Relaxed surfaces of ScTaO4 (P21/c)

Miller indices refer to the conventional cell with roughly a = 5.7 Å, b = 4.8 Å, c = 5.7 Å, beta = 112.8°. A slab's termination, or an adsorbate's site, needn't be the most stable one. Unless it was free, the lattice is the bulk crystal's, which may come from another functional.

A (11-1) slab (32 O, 8 Sc and 8 Ta atoms), relaxed in r2SCAN+rVV10:
48
Lattice="6.281 0 0 -3.1162 6.713 0 0 0 27.6633" pbc="T T F"
O 1.625 3.276 7.33
O 4.568 3.472 7.428
Sc -0.028 3.39 8.503
Ta 3.043 3.377 8.473
O -0.185 1.242 8.584
O 0.082 5.544 8.584
O 3.225 1.344 8.741
O 3.008 5.434 8.681
Sc 1.518 0.059 8.947
Ta 4.67 0.01 9.027
O 1.608 3.355 9.961
O 4.639 3.446 10.045
O 1.449 0.095 10.907
O 1.609 6.68 10.873
Ta 4.689 3.412 11.907
Sc 1.549 3.393 11.955
O -0.138 2.03 12.067
O -0.119 4.684 12.1
O 3.216 4.764 12.147
O 3.226 2.131 12.157
Ta 0.014 0.048 12.337
Sc 3.102 0.053 12.297
O 4.789 0.019 13.497
O 1.445 0.095 13.56
O -1.493 3.364 14.103
O 1.443 3.439 14.166
Ta -0.063 3.41 15.326
Sc 3.13 3.406 15.367
O 3.006 1.328 15.507
O -0.099 5.408 15.517
O 0.09 1.429 15.596
O 3.235 5.488 15.563
Sc 4.683 0.065 15.708
Ta 1.543 0.047 15.757
O -1.498 3.364 16.756
O 1.507 3.491 16.791
O 1.594 0.013 17.618
O 4.625 0.103 17.703
Ta 1.562 3.449 18.637
Sc -1.566 3.4 18.717
O 3.007 2.115 18.922
O 0.108 4.738 18.983
O 0.136 2.217 19.079
O 3.034 4.628 19.079
Sc -0.021 0.069 19.16
Ta 3.189 0.082 19.19
O -1.452 6.7 20.236
O 4.607 0.183 20.333

A (11-1) slab (48 O, 12 Sc and 12 Ta atoms), relaxed in r2SCAN+rVV10 with the first 24 atoms held:
72
Lattice="6.281 0 0 -3.1162 6.713 0 0 0 34.3762" pbc="T T F"
O -1.495 3.366 14.163
O 1.45 3.453 14.236
Ta 1.534 0.061 15.51
Sc 4.674 0.061 15.51
O 3.009 1.335 15.466
Ta -0.024 3.418 15.51
Sc 3.116 3.418 15.51
O -0.112 5.427 15.466
O 0.064 1.409 15.554
O 3.224 5.5 15.553
O -1.499 3.382 16.784
O 1.446 3.47 16.857
O 1.622 0.03 17.519
O 4.567 0.117 17.592
O 3.004 2.091 18.822
O 3.009 4.712 18.823
Ta 3.092 0.082 18.866
Sc 6.232 0.082 18.866
O 0.059 2.164 18.91
Ta 1.534 3.438 18.866
Sc 4.674 3.438 18.866
O 0.064 4.786 18.91
O 1.617 0.046 20.14
O 4.562 0.134 20.213
O 1.634 3.262 7.422
O 4.576 3.48 7.516
O -0.178 1.239 8.546
O 0.094 5.546 8.549
Sc -0.025 3.389 8.598
Ta 3.051 3.377 8.568
O 3.015 5.442 8.679
O 3.223 1.335 8.76
Sc 1.522 0.048 8.878
Ta 4.677 0.015 8.979
O 1.617 3.382 10.042
O 4.641 3.425 10.143
O 1.438 0.082 10.849
O 1.623 6.688 10.833
Ta 4.689 3.408 12.043
O -0.119 2.023 12.097
Sc 1.55 3.408 12.07
O -0.117 4.699 12.128
Ta -0.003 0.052 12.235
Sc 3.101 0.053 12.204
O 3.214 2.118 12.189
O 3.218 4.776 12.175
O 4.779 0.008 13.422
O 1.45 0.101 13.491
O 1.617 3.399 20.886
O 4.57 3.491 20.954
Ta 3.071 3.448 22.142
O -0.147 1.382 22.188
Sc -0.033 3.446 22.172
O 3.014 5.437 22.201
O 0.069 5.514 22.248
Sc 1.517 0.091 22.306
Ta 4.66 0.092 22.333
O 3.187 1.476 22.279
O 1.63 3.418 23.527
O 4.61 3.524 23.543
O 4.707 0.075 24.233
O 1.451 0.118 24.334
Ta -1.609 3.485 25.397
Sc 1.546 3.451 25.498
O -0.155 2.165 25.616
O 3.217 4.771 25.697
Ta 0.016 0.123 25.809
Sc 3.093 0.11 25.779
O 3.245 2.261 25.83
O -0.142 4.667 25.827
O 4.772 0.019 26.86
O 1.433 0.238 26.954
